Relaxed structures: P42/mnm GeO2(100) on P42/mnm TiO2(100)

1 cell of GeO2(100) on 1 of TiO2(100), with [001] along [001]; the film is strained by +4.3% and +2.9% in the plane and −3.5% along its normal. The learned potential PET-MAD placed the film on the substrate, for up to three pairs of terminations. DFT then relaxed up to 6 Å on each side of the interface, with the rest of the substrate held and the rest of the film rigid, and the same atoms of each slab alone.

The interface (8 Ge, 32 O and 8 Ti atoms), relaxed in r2SCAN+rVV10:
48
Lattice="2.9574 0 0 0 4.5875 0 0 0 50.4" pbc="T T F"
O 2.956 1.715 7.696
Ti 1.475 2.211 8.671
O 0.003 3.413 9.453
O 1.48 1.005 10.04
Ti 2.948 4.555 10.913
O 1.478 3.74 11.808
O 0.001 1.45 12.322
Ti 1.479 2.294 13.226
O 0 3.192 14.124
O 1.479 0.898 14.622
Ti 0 0 15.52
O 1.479 3.689 16.418
O 0 1.396 16.916
Ti 1.479 2.294 17.814
O 0 3.192 18.712
O 1.479 0.898 19.21
Ti 0 0 20.108
O 1.478 3.68 21
O 0 1.383 21.501
Ti 1.473 2.302 22.392
O 2.957 3.175 23.288
O 1.478 0.869 23.791
Ti 0 0.018 24.69
O 1.478 3.683 25.591
O 2.957 1.466 26.02
Ge 1.478 2.312 26.892
O 2.957 3.156 27.766
O 1.478 0.854 28.126
Ge 2.957 0.018 29.004
O 1.478 3.773 29.879
O 2.956 1.477 30.244
Ge 1.478 2.315 31.116
O 2.957 3.146 31.995
O 1.478 0.852 32.361
Ge 2.957 0.022 33.24
O 1.478 3.778 34.118
O 2.956 1.484 34.485
Ge 1.478 2.315 35.362
O 2.957 3.146 36.241
O 1.478 0.852 36.608
Ge 2.957 0.022 37.487
O 1.478 3.775 38.365
O 2.957 1.481 38.734
Ge 1.477 2.309 39.606
O 2.955 3.192 40.462
O 1.478 1.003 40.93
Ge 2.949 4.513 41.733
O 1.469 4.034 42.702

The strained slab of P42/mnm GeO2(100) alone (8 Ge and 16 O atoms), relaxed in r2SCAN+rVV10:
24
Lattice="2.9574 0 0 0 4.5875 0 0 0 30.24" pbc="T T F"
O 2.954 1.736 6.729
Ge 1.475 2.217 7.696
O 2.955 3.297 8.5
O 1.476 0.899 8.968
Ge 2.955 0.017 9.82
O 1.476 3.773 10.692
O 2.955 1.481 11.061
Ge 1.476 2.317 11.934
O 2.955 3.148 12.813
O 1.477 0.854 13.179
Ge 2.955 0.023 14.058
O 1.476 3.779 14.936
O 2.955 1.486 15.303
Ge 1.476 2.317 16.181
O 2.955 3.148 17.059
O 1.477 0.854 17.426
Ge 2.955 0.023 18.305
O 1.476 3.777 19.183
O 2.956 1.482 19.552
Ge 1.476 2.311 20.424
O 2.953 3.194 21.28
O 1.477 1.005 21.748
Ge 2.947 4.515 22.551
O 1.468 4.035 23.521
